Relaxed structures from a DFT study of interstitial H near the interface of amorphous Al2O3 on amorphous InGa3Zn2O8

They can include metastable forms and reference structures, such as a clean host or a free molecule. Learned potentials proposed many of the starting structures, and made any amorphous part.

A periodic cell (Al52Ga30HIn10O158Zn20, charge +1), relaxed in HSE06:
271
Lattice="11 0 0 0 11 0 0 0 25.3497" pbc="T T T"
O 7.902 9.428 0.116
Ga 8.368 3.861 0.218
O 0.232 9.92 0.249
In 2.529 3.928 0.413
Zn 3.576 0.688 0.647
Zn 7.505 0.327 0.724
O 6.095 7.138 0.734
Ga 9.563 9.098 0.896
Ga 5.562 5.169 1.008
O 3.721 5.541 1.068
Ga 3.152 7.321 1.115
O 5.77 3.182 1.219
O 8.895 5.431 1.162
In 10.879 6.168 1.172
O 1.364 7.726 1.232
H 5.553 7.644 1.366
O 8.999 2.806 1.611
O 2.948 2.311 1.66
Zn 10.949 2.871 1.667
O 3.188 10.128 1.695
O 0.309 0.956 1.754
Zn 1.333 9.991 1.907
O 8.914 10.53 2.143
O 6.24 0.346 2.219
O 0.75 4.51 2.295
O 9.794 7.794 2.278
O 4.238 7.944 2.506
Ga 5.986 2.091 2.649
Zn 8.247 6.394 2.765
O 5.873 5.515 2.86
Ga 10.179 0.406 3.165
Zn 8.683 3.619 3.291
O 7.221 7.944 3.268
Ga 2.794 1.981 3.444
Ga 3.831 9.75 3.367
In 7.24 9.975 3.496
Ga 5.582 7.253 3.593
O 0.289 9.877 3.604
O 4.592 2.562 3.871
Ga 10.637 8.106 3.899
O 7.219 2.457 3.963
Zn 4.645 4.602 3.992
Ga 1.208 4.833 4.045
O 0.863 6.749 3.988
O 2.881 0.297 4.075
O 9.913 1.876 4.289
O 8.636 5.202 4.302
O 5.369 9.67 4.388
O 1.712 2.944 4.524
O 2.987 5.244 4.758
O 8.589 10.686 4.948
O 2.936 8.849 4.969
Zn 1.605 10.327 5.076
Ga 8.213 1.505 5.234
Zn 2.307 7.061 5.292
O 5.108 7.163 5.348
Ga 5.412 2.432 5.577
O 9.905 8.04 5.56
O 5.836 4.242 5.67
O 0.414 4.677 5.772
Zn 10.606 2.906 5.892
Ga 4.569 8.851 5.983
O 6.549 1.098 6.095
In 7.758 4.935 6.195
Zn 10.608 6.361 6.45
O 8.662 2.822 6.545
In 2.338 3.83 6.488
Zn 4.757 5.756 6.587
O 3.974 2.437 6.742
In 9.054 9.561 6.71
O 0.578 10.325 6.656
O 4.466 10.412 7.007
O 1.383 7.161 7.098
O 7.036 9.167 7.229
O 0.905 2.457 7.444
O 9.145 5.689 7.449
Ga 6.232 10.801 7.426
O 3.362 5.125 7.71
Ga 0.843 8.776 7.704
Zn 1.499 0.597 7.754
O 6.288 5.907 7.775
O 4.181 8.023 7.86
O 8.866 0.211 8.145
Ga 4.403 1.948 8.45
O 10.119 8.692 8.37
In 8.053 2.188 8.549
O 6.101 1.207 8.69
Zn 2.847 6.688 8.744
Ga 3.822 9.766 8.708
In 6.159 7.817 8.794
O 3.13 0.737 8.892
O 1.989 9.502 8.893
Ga 0.404 2.727 9.237
Ga 5.621 4.808 9.183
Zn 8.864 5.094 9.242
O 7.229 3.954 9.3
O 9.693 3.2 9.552
O 4.489 3.338 9.641
O 5.493 9.747 9.586
O 0.266 0.875 9.728
O 1.606 3.957 9.878
Ga 9.499 7.918 9.9
Ga 9.594 10.987 9.861
O 4.888 6.281 10.04
O 7.769 7.373 9.992
Zn 1.919 0.05 10.377
O 10.055 6.241 10.371
Zn 6.284 0.268 10.574
O 8.207 1.048 10.594
O 2.03 6.933 10.574
Ga 3.09 3.371 10.848
O 9.831 9.479 10.96
In 0.708 5.395 11.221
O 3.016 9.789 11.291
O 2.464 1.76 11.511
In 9.165 2.64 11.707
Zn 7.888 6.344 11.754
Ga 4.501 6.356 11.842
Ga 2.209 8.276 11.864
O 5.334 1.035 12.081
O 10.997 3.557 12.101
O 3.592 4.669 12.066
O 8.222 4.488 12.172
Zn 3.69 0.153 12.517
O 6.127 6.918 12.461
O 10.309 1.065 12.802
Ga 1.085 1.554 12.791
Ga 9.894 9.127 12.841
O 3.501 7.474 12.965
O 8.539 7.876 12.963
O 0.657 8.338 12.977
O 0.684 5.664 13.307
Ga 6.218 1.867 13.425
O 1.988 0.057 13.488
O 8.06 2.12 13.627
Ga 6.791 8.263 13.574
O 6.021 3.675 13.694
Zn 4.14 4.122 13.799
O 6.599 10.054 13.8
Al 0.18 4.082 13.877
Al 7.849 4.111 13.853
O 1.4 2.799 14.042
Al 0.741 7.088 14.279
O 9.746 10.039 14.435
Ga 9.473 0.955 14.577
O 9.555 4.05 14.614
O 7.525 5.622 14.82
Al 3.773 7.519 14.819
O 4.236 5.726 15.013
O 5.554 1.376 15.134
O 5.804 7.634 15.109
O 3.426 9.321 15.08
Al 2.056 10.488 15.129
O 2.131 6.836 15.273
O 10.37 7.301 15.33
Al 6.515 10.859 15.334
O 3.343 3.45 15.527
Al 5.904 5.815 15.64
Al 8.815 6.508 15.74
Al 1.534 2.53 15.816
O 8.107 0.394 15.917
O 10.584 1.928 15.873
O 0.876 4.319 15.856
Al 2.574 5.159 15.862
Al 10 9.012 15.941
O 2.348 0.965 16.037
O 0.737 9.663 16.022
O 8.316 8.231 16.09
Al 4.85 2.718 16.178
Al 9.87 3.581 16.386
O 5.871 4.151 16.494
O 5.795 9.82 16.535
Al 6.649 8.231 16.747
Al 4.128 9.37 16.723
O 8.176 2.902 16.968
O 9.067 5.208 16.952
O 4.116 7.66 17.011
O 6.754 6.395 17.193
Al 7.392 4.454 17.368
Al 8.069 1.238 17.475
O 2.665 5.325 17.608
O 2.983 10.21 17.64
O 4.408 1.963 17.665
O 1.655 2.59 17.756
Al 1.23 9.638 17.751
Al 2.787 1.039 17.9
O 10.291 9.14 18.086
O 10.443 3.497 18.185
Al 2.958 6.996 18.154
O 1.5 7.981 18.239
O 6.642 0.651 18.335
Al 1.296 4.356 18.342
O 9.477 0.843 18.47
Al 0.041 1.824 18.512
O 6.949 8.561 18.472
O 1.014 0.229 18.559
O 0.234 5.754 18.61
Al 9.571 5.088 18.942
Al 7.354 6.86 18.942
Al 10.858 7.464 18.956
O 7.604 4.813 19.092
O 9.102 6.892 19.087
Al 5.235 1.585 19.211
Al 9.567 10.274 19.321
Al 6.483 10.095 19.37
O 3.497 0.957 19.664
O 4.842 9.376 19.681
O 3.572 6.822 19.782
O 6.039 2.951 20.136
O 2.001 4.261 20.068
O 6.08 6.481 20.127
O 0.598 1.911 20.222
O 8.069 10.11 20.209
Al 1.111 0.163 20.448
Al 6.255 4.733 20.528
O 5.816 0.5 20.626
O 2.228 9.753 20.605
O 9.883 4.702 20.66
O 0.294 7.513 20.678
Al 5.017 7.864 20.674
O 10.562 10.339 20.739
Al 3.894 10.508 20.673
Al 3.05 5.517 20.821
Al 1.421 3.034 21.23
O 4.477 4.654 21.438
Al 6.655 1.862 21.476
Al 0.162 5.818 21.494
Al 1.831 8.157 21.536
O 6.344 8.633 21.664
O 1.897 6.251 21.922
O 3.688 8.166 21.932
Al 7.718 9.609 21.868
O 8.334 2.357 21.97
O 7.283 4.878 22.039
Al 8.978 4.222 22.134
O 1.109 0.424 22.247
O 2.793 2.456 22.247
O 0.511 3.962 22.379
O 4.013 10.939 22.486
Al 10.734 10.202 22.554
Al 4.222 3.406 22.668
O 9.925 6.015 22.747
O 9.215 9.082 22.671
O 7.2 0.104 22.865
O 5.711 2.473 22.853
Al 2.574 0.832 23.029
O 0.908 8.847 23.037
Al 8.515 1.368 23.453
Al 6.672 5.751 23.456
Al 9.398 7.487 23.456
Al 5.47 10.809 23.52
O 5.138 6.455 23.596
Al 4.247 7.916 23.555
O 10.032 0.505 23.837
O 9.326 3.782 23.935
O 7.731 7.105 23.912
Al 0.093 3.975 24.047
O 5.429 9.156 24.195
O 4.105 3.494 24.43
O 2.126 0.572 24.677
O 2.914 8.015 24.714
Al 5.761 2.603 24.764
O 6.694 4.572 24.849
Al 1.088 8.426 24.794
O 5.181 0.871 24.904
O 7.585 1.932 24.872
Al 6.78 8.236 24.861
O 0.977 5.158 24.993
O 10.329 7.709 24.951
O 0.536 2.607 25.079
Al 0.407 0.777 25.173

A periodic cell (Al52Ga30HIn10O158Zn20, net moment 1 μB), relaxed in HSE06:
271
Lattice="11 0 0 0 11 0 0 0 25.3497" pbc="T T T"
Ga 8.368 3.943 0.213
O 7.884 9.37 0.194
O 0.279 9.899 0.266
In 2.526 3.892 0.389
Zn 7.555 0.314 0.703
Zn 3.578 0.696 0.663
O 5.608 7.165 0.673
Ga 5.537 5.226 0.943
Ga 9.587 9.082 0.914
Ga 3.433 7.318 0.971
O 3.678 5.455 1.116
O 8.939 5.497 1.138
O 5.781 3.195 1.188
In 10.97 6.191 1.227
O 1.51 7.714 1.164
H 5.476 9.496 1.343
O 8.975 2.864 1.591
Zn 10.928 2.882 1.648
O 0.327 0.994 1.723
O 2.959 2.31 1.671
O 3.261 10.149 1.757
Zn 1.427 9.68 1.882
O 8.978 10.534 2.137
O 6.316 0.398 2.209
O 0.718 4.489 2.343
O 9.873 7.8 2.317
Ga 6.056 2.137 2.622
O 3.919 7.814 2.737
O 5.979 5.524 2.779
Zn 8.296 6.41 2.767
Ga 10.281 0.389 3.127
O 7.246 7.999 3.106
Zn 8.707 3.676 3.28
Ga 5.603 7.303 3.313
Ga 2.825 2.034 3.457
Ga 3.838 9.898 3.463
In 7.283 10.008 3.469
O 0.368 9.846 3.586
O 4.651 2.564 3.855
Zn 4.767 4.601 3.914
O 0.941 6.743 3.888
O 7.281 2.483 3.953
Ga 10.698 8.088 3.958
Ga 1.248 4.832 4.075
O 2.867 0.378 4.153
O 9.996 1.842 4.275
O 8.696 5.245 4.306
Zn 2.796 7.146 4.287
O 5.413 9.754 4.38
O 1.751 2.969 4.57
O 3.089 5.221 4.664
O 8.615 10.68 4.949
O 2.948 8.93 5.004
O 5.118 7.221 5.138
Zn 1.588 10.35 5.114
Ga 8.296 1.524 5.21
Ga 5.473 2.471 5.562
O 5.896 4.276 5.626
O 10.019 8.031 5.63
O 0.513 4.707 5.818
Zn 10.694 2.916 5.867
Ga 4.601 8.851 5.961
O 6.629 1.162 6.104
In 7.802 4.98 6.206
Zn 4.796 5.877 6.426
O 8.749 2.853 6.503
In 2.431 3.876 6.513
Zn 10.738 6.347 6.586
O 4.039 2.457 6.734
In 9.109 9.583 6.708
O 0.574 10.305 6.7
O 4.53 10.441 6.978
O 7.088 9.185 7.228
Ga 6.297 10.826 7.372
O 0.955 2.485 7.45
O 9.18 5.723 7.468
O 1.319 7.074 7.475
O 3.611 5.099 7.736
O 6.303 6.02 7.659
Zn 1.49 0.61 7.773
O 4.216 8.047 7.772
Ga 0.85 8.763 7.786
O 8.863 0.265 8.098
Ga 4.436 1.932 8.443
In 8.044 2.221 8.496
O 10.108 8.847 8.473
O 6.12 1.175 8.69
Zn 2.859 6.702 8.707
Ga 3.859 9.786 8.655
In 6.173 7.833 8.777
O 3.149 0.739 8.875
O 2.038 9.528 8.911
Ga 5.448 4.841 8.95
O 7.122 3.996 9.061
Ga 0.372 2.75 9.222
Zn 8.779 5.134 9.24
O 9.653 3.227 9.543
O 4.483 3.308 9.649
O 5.476 9.711 9.618
O 0.261 0.883 9.704
Ga 9.595 10.958 9.806
O 1.601 3.962 9.861
Ga 9.493 7.921 9.927
O 4.859 6.305 9.969
O 7.774 7.327 9.975
Zn 1.938 0.053 10.364
O 10.052 6.244 10.38
Zn 6.293 0.255 10.56
O 8.218 1.03 10.571
O 2.093 6.914 10.638
Ga 3.081 3.355 10.834
O 9.791 9.487 10.993
In 0.718 5.406 11.207
O 2.987 9.799 11.34
O 2.451 1.752 11.514
In 9.163 2.61 11.69
Zn 7.848 6.319 11.747
Ga 4.448 6.365 11.772
Ga 2.203 8.28 11.902
O 3.578 4.664 12.047
O 5.333 1.021 12.074
O 10.983 3.558 12.074
O 8.192 4.457 12.146
O 6.085 6.913 12.42
Zn 3.693 0.145 12.535
O 10.308 1.068 12.818
Ga 1.087 1.536 12.802
Ga 9.864 9.109 12.85
O 3.504 7.468 12.983
O 8.509 7.851 12.967
O 0.636 8.331 12.997
O 0.67 5.654 13.307
Ga 6.207 1.854 13.421
O 1.99 0.061 13.518
O 8.048 2.104 13.62
Ga 6.753 8.243 13.55
O 6.01 3.661 13.701
Al 0.155 4.068 13.841
Zn 4.136 4.136 13.781
Al 7.838 4.093 13.837
O 6.579 10.035 13.796
O 1.379 2.801 14.042
Al 0.727 7.072 14.285
O 9.728 10.029 14.439
Ga 9.462 0.948 14.579
O 9.545 4.029 14.599
O 7.517 5.609 14.802
Al 3.766 7.506 14.825
O 4.226 5.711 15.023
O 5.54 1.36 15.129
O 5.795 7.616 15.103
O 3.413 9.307 15.097
Al 2.051 10.479 15.153
O 2.119 6.819 15.278
O 10.356 7.291 15.334
Al 6.502 10.842 15.329
O 3.332 3.439 15.517
Al 5.899 5.797 15.633
Al 8.796 6.501 15.736
Al 1.516 2.522 15.818
O 8.094 0.382 15.914
O 10.576 1.916 15.876
O 0.859 4.303 15.882
Al 2.562 5.14 15.86
Al 9.988 9.004 15.941
O 2.338 0.965 16.048
O 0.718 9.662 16.035
O 8.307 8.224 16.096
Al 4.837 2.706 16.171
Al 9.87 3.575 16.38
O 5.867 4.135 16.491
O 5.783 9.803 16.53
Al 6.639 8.218 16.746
Al 4.118 9.357 16.742
O 9.058 5.193 16.935
O 8.172 2.883 16.961
O 4.109 7.646 17.013
O 6.755 6.38 17.179
Al 7.391 4.432 17.362
Al 8.058 1.221 17.476
O 2.658 5.309 17.605
O 2.959 10.206 17.635
O 4.404 1.952 17.664
O 1.642 2.58 17.766
Al 1.211 9.634 17.766
Al 2.778 1.036 17.909
Al 2.939 6.98 18.144
O 10.283 9.133 18.102
O 10.426 3.489 18.192
O 1.488 7.97 18.232
O 6.636 0.623 18.334
Al 1.279 4.349 18.333
O 9.467 0.836 18.473
Al 0.029 1.821 18.523
O 6.936 8.538 18.473
O 0.995 0.227 18.574
O 0.218 5.748 18.591
Al 9.563 5.077 18.948
Al 7.345 6.838 18.936
Al 10.845 7.453 18.953
O 7.607 4.793 19.083
O 9.091 6.879 19.08
Al 5.236 1.558 19.209
Al 9.562 10.271 19.333
Al 6.474 10.063 19.395
O 4.808 9.366 19.628
O 3.495 0.943 19.662
O 3.554 6.804 19.768
O 6.063 2.914 20.129
O 1.975 4.259 20.062
O 6.052 6.443 20.088
O 0.576 1.912 20.238
O 8.07 10.104 20.213
Al 1.086 0.166 20.465
Al 6.238 4.704 20.522
O 5.81 0.468 20.62
Al 5 7.843 20.615
O 2.195 9.754 20.584
O 9.878 4.713 20.672
O 0.28 7.51 20.672
Al 3.873 10.477 20.665
Al 3.035 5.503 20.814
O 10.542 10.339 20.762
Al 1.4 3.046 21.237
O 4.457 4.596 21.377
Al 6.669 1.82 21.476
Al 0.136 5.84 21.525
Al 1.822 8.161 21.521
O 6.351 8.617 21.557
O 1.894 6.262 21.916
O 3.686 8.215 21.867
Al 7.71 9.588 21.873
O 8.343 2.356 21.971
O 7.275 4.886 22.027
Al 8.961 4.227 22.139
O 2.772 2.455 22.246
O 1.099 0.414 22.262
O 0.507 3.994 22.387
O 4.004 10.942 22.471
Al 4.224 3.386 22.648
Al 10.722 10.186 22.576
O 9.193 9.066 22.701
O 7.2 0.11 22.834
O 5.71 2.448 22.837
O 9.871 6.045 22.758
Al 2.57 0.828 23.03
O 0.911 8.839 23.026
Al 6.652 5.778 23.435
O 5.082 6.399 23.39
Al 8.529 1.367 23.455
Al 9.326 7.485 23.535
Al 4.295 7.918 23.465
Al 5.468 10.821 23.504
O 10.032 0.484 23.861
O 9.325 3.782 23.935
O 7.654 7.126 24.021
Al 0.089 3.975 24.058
O 5.473 9.15 24.104
O 4.111 3.482 24.407
O 2.969 8.028 24.626
O 2.15 0.56 24.682
Al 5.77 2.591 24.758
O 6.697 4.588 24.815
Al 1.131 8.395 24.766
O 5.171 0.863 24.897
O 7.584 1.909 24.858
O 0.969 5.154 25.008
O 10.346 7.708 24.973
O 0.565 2.6 25.059
Al 6.652 8.208 25.054
Al 0.44 0.756 25.21

A periodic cell (Al52Ga30HIn10O158Zn20, charge -1), relaxed in HSE06:
271
Lattice="11 0 0 0 11 0 0 0 25.3497" pbc="T T T"
Ga 8.341 3.888 0.136
In 2.546 3.902 0.335
O 7.939 9.193 0.257
O 0.32 9.847 0.261
O 5.612 7.132 0.648
Zn 3.55 0.691 0.771
Ga 9.611 9.032 0.891
Zn 8.173 0.945 1.047
Ga 5.55 5.186 0.962
Ga 3.47 7.285 0.964
O 3.697 5.418 1.109
O 8.908 5.391 1.126
O 1.517 7.62 1.146
O 5.764 3.149 1.207
In 10.937 6.145 1.2
O 8.976 2.763 1.545
O 0.339 0.992 1.72
O 2.786 2.384 1.687
Zn 10.997 2.882 1.676
O 3.215 10.037 1.764
Zn 1.427 9.506 1.913
O 6.691 0.429 2.071
O 9.147 10.498 2.124
O 9.882 7.737 2.316
O 0.614 4.528 2.414
H 4.478 0.836 2.549
Ga 5.753 1.916 2.588
Zn 8.274 6.366 2.727
O 3.939 7.706 2.714
O 6.029 5.526 2.776
O 7.277 7.974 3.126
Ga 10.396 0.352 3.167
Zn 8.492 3.608 3.206
Ga 5.617 7.318 3.291
In 7.348 9.987 3.338
Ga 2.784 2.132 3.486
Ga 3.87 10.206 3.455
O 0.39 9.784 3.621
O 4.538 2.743 3.933
Zn 4.749 4.691 3.906
O 7.106 2.404 3.954
O 0.954 6.794 3.966
Ga 10.648 8.06 3.973
Ga 1.214 4.908 4.118
O 2.72 0.482 4.211
O 8.694 5.17 4.239
O 9.979 1.805 4.255
Zn 2.815 7.223 4.254
O 5.45 9.855 4.311
O 1.673 3.039 4.602
O 3.078 5.288 4.713
O 8.564 10.669 4.943
O 3.014 9.009 4.957
O 5.188 7.286 5.138
Ga 8.267 1.518 5.165
Zn 1.581 10.292 5.152
Ga 5.532 2.56 5.527
O 5.93 4.368 5.633
O 9.969 8.024 5.649
Zn 10.723 2.934 5.794
O 0.502 4.758 5.876
Ga 4.655 8.923 5.889
O 6.667 1.267 6.219
In 7.843 5.003 6.156
O 8.773 2.887 6.438
Zn 4.815 5.948 6.422
In 2.45 3.917 6.51
Zn 10.734 6.377 6.631
O 4.089 2.524 6.737
In 9.079 9.6 6.692
O 0.551 10.307 6.73
O 4.551 10.481 6.954
O 7.072 9.212 7.253
O 0.959 2.505 7.439
Ga 6.308 10.864 7.39
O 9.143 5.777 7.474
O 1.278 7.108 7.56
Zn 1.491 0.645 7.747
O 3.631 5.142 7.743
O 6.296 6.063 7.694
O 4.202 8.086 7.748
Ga 0.819 8.8 7.849
O 8.842 0.291 8.079
Ga 4.441 1.958 8.433
In 8.015 2.242 8.401
O 10.066 8.915 8.516
Ga 3.856 9.808 8.614
O 6.106 1.181 8.74
Zn 2.878 6.75 8.705
In 6.148 7.861 8.784
O 3.143 0.764 8.856
Ga 5.41 4.867 8.925
O 2.043 9.551 8.937
O 7.085 3.993 9.046
Ga 0.344 2.759 9.196
Zn 8.732 5.128 9.219
O 9.615 3.218 9.502
O 5.436 9.718 9.635
O 0.248 0.893 9.698
O 4.463 3.326 9.655
O 1.582 3.971 9.845
Ga 9.591 10.942 9.774
Ga 9.456 7.936 9.945
O 4.821 6.324 9.979
O 7.736 7.368 10.015
Zn 1.939 0.078 10.356
O 10.01 6.246 10.365
Zn 6.284 0.254 10.566
O 8.216 0.982 10.586
O 2.068 6.942 10.647
Ga 3.06 3.369 10.828
O 9.796 9.488 11.016
In 0.701 5.432 11.157
O 2.947 9.822 11.379
O 2.439 1.772 11.54
In 9.125 2.574 11.648
Zn 7.84 6.304 11.747
Ga 4.438 6.366 11.78
Ga 2.192 8.289 11.924
O 10.949 3.548 11.981
O 5.325 1.014 12.09
O 3.552 4.67 12.056
O 8.203 4.441 12.155
O 6.08 6.884 12.441
Zn 3.687 0.15 12.554
O 10.312 1.101 12.848
Ga 1.094 1.547 12.84
Ga 9.858 9.095 12.86
O 3.5 7.467 12.993
O 8.508 7.831 12.98
O 0.631 8.32 13.024
O 0.605 5.641 13.282
Ga 6.2 1.844 13.431
O 1.992 0.087 13.557
O 8.041 2.098 13.626
Ga 6.752 8.225 13.558
O 6.005 3.653 13.698
Al 0.057 4.045 13.694
Zn 4.135 4.134 13.778
Al 7.834 4.072 13.842
O 6.58 10.019 13.801
O 1.305 2.865 14.074
Al 0.71 7.04 14.288
O 9.729 10.018 14.444
Ga 9.461 0.939 14.59
O 9.555 4.013 14.607
O 7.522 5.59 14.804
Al 3.76 7.487 14.838
O 4.234 5.697 15.031
O 5.54 1.343 15.136
O 5.801 7.601 15.11
O 3.401 9.289 15.104
Al 2.047 10.472 15.181
O 2.11 6.765 15.262
Al 6.505 10.827 15.335
O 10.352 7.271 15.35
O 3.331 3.42 15.507
Al 5.907 5.78 15.637
Al 8.788 6.485 15.756
O 8.096 0.363 15.919
O 10.575 1.896 15.887
Al 1.482 2.51 15.85
Al 2.585 5.113 15.89
Al 9.987 8.99 15.949
O 0.71 9.653 16.05
O 2.332 0.966 16.057
O 0.894 4.27 16.119
O 8.306 8.214 16.101
Al 4.83 2.686 16.179
Al 9.884 3.553 16.4
O 5.867 4.114 16.491
O 5.781 9.786 16.53
Al 4.117 9.346 16.748
Al 6.639 8.204 16.755
O 9.055 5.163 16.935
O 8.17 2.852 16.956
O 4.107 7.634 17.005
O 6.766 6.363 17.176
Al 7.394 4.398 17.364
Al 8.061 1.194 17.491
O 2.72 5.301 17.627
O 2.947 10.193 17.624
O 4.404 1.928 17.669
O 1.638 2.524 17.815
Al 1.203 9.614 17.784
Al 2.773 1.017 17.932
O 10.283 9.106 18.115
O 10.401 3.448 18.216
Al 1.264 4.336 18.233
Al 2.953 6.971 18.156
O 1.493 7.947 18.222
O 6.639 0.586 18.338
O 9.47 0.808 18.486
O 6.942 8.515 18.48
O 0.987 0.192 18.607
Al 0.03 1.797 18.569
O 0.209 5.729 18.554
Al 7.348 6.813 18.943
Al 10.848 7.422 18.948
Al 9.569 5.045 18.952
O 7.606 4.765 19.081
O 9.092 6.848 19.086
Al 5.24 1.515 19.21
Al 6.478 10.026 19.429
Al 9.574 10.247 19.355
O 4.802 9.339 19.619
O 3.507 0.905 19.67
O 3.554 6.803 19.782
O 1.953 4.253 20.028
O 6.069 2.876 20.115
O 6.044 6.411 20.077
O 8.082 10.088 20.231
O 0.57 1.874 20.279
Al 1.093 0.134 20.502
Al 6.226 4.668 20.506
O 5.815 0.432 20.624
Al 4.999 7.816 20.619
O 2.201 9.727 20.586
O 9.892 4.674 20.666
O 0.304 7.473 20.657
Al 3.886 10.439 20.694
Al 3.029 5.473 20.79
O 10.548 10.308 20.787
Al 1.416 3.04 21.217
O 4.45 4.553 21.334
Al 6.667 1.79 21.476
Al 0.158 5.808 21.524
Al 1.837 8.133 21.523
O 6.366 8.599 21.516
O 1.917 6.243 21.915
O 3.701 8.229 21.87
Al 7.71 9.566 21.893
O 8.347 2.313 21.957
O 7.262 4.844 22.006
Al 8.952 4.21 22.119
O 2.777 2.418 22.224
O 1.118 0.362 22.3
O 0.549 3.994 22.381
O 4.026 10.915 22.496
Al 4.226 3.354 22.618
Al 10.729 10.146 22.603
O 9.872 6.04 22.717
O 9.193 9.039 22.714
O 5.711 2.429 22.826
O 7.19 0.084 22.854
O 0.918 8.793 23.023
Al 2.594 0.807 23.058
O 5.068 6.379 23.317
Al 8.511 1.306 23.435
Al 6.626 5.738 23.411
Al 9.321 7.45 23.535
Al 4.315 7.91 23.467
Al 5.47 10.808 23.587
O 10.019 0.444 23.879
O 9.336 3.813 23.891
Al 0.092 3.936 24.04
O 7.647 7.062 23.973
O 5.505 9.119 24.12
O 4.105 3.49 24.367
O 2.985 7.998 24.623
O 2.174 0.574 24.714
O 7.61 2.001 24.801
Al 5.743 2.579 24.769
O 6.657 4.562 24.8
Al 1.151 8.339 24.759
O 5.094 0.895 24.903
O 0.504 2.562 25.049
O 0.964 5.111 24.999
O 10.379 7.638 24.954
Al 6.695 8.156 25.055
Al 0.467 0.721 25.229
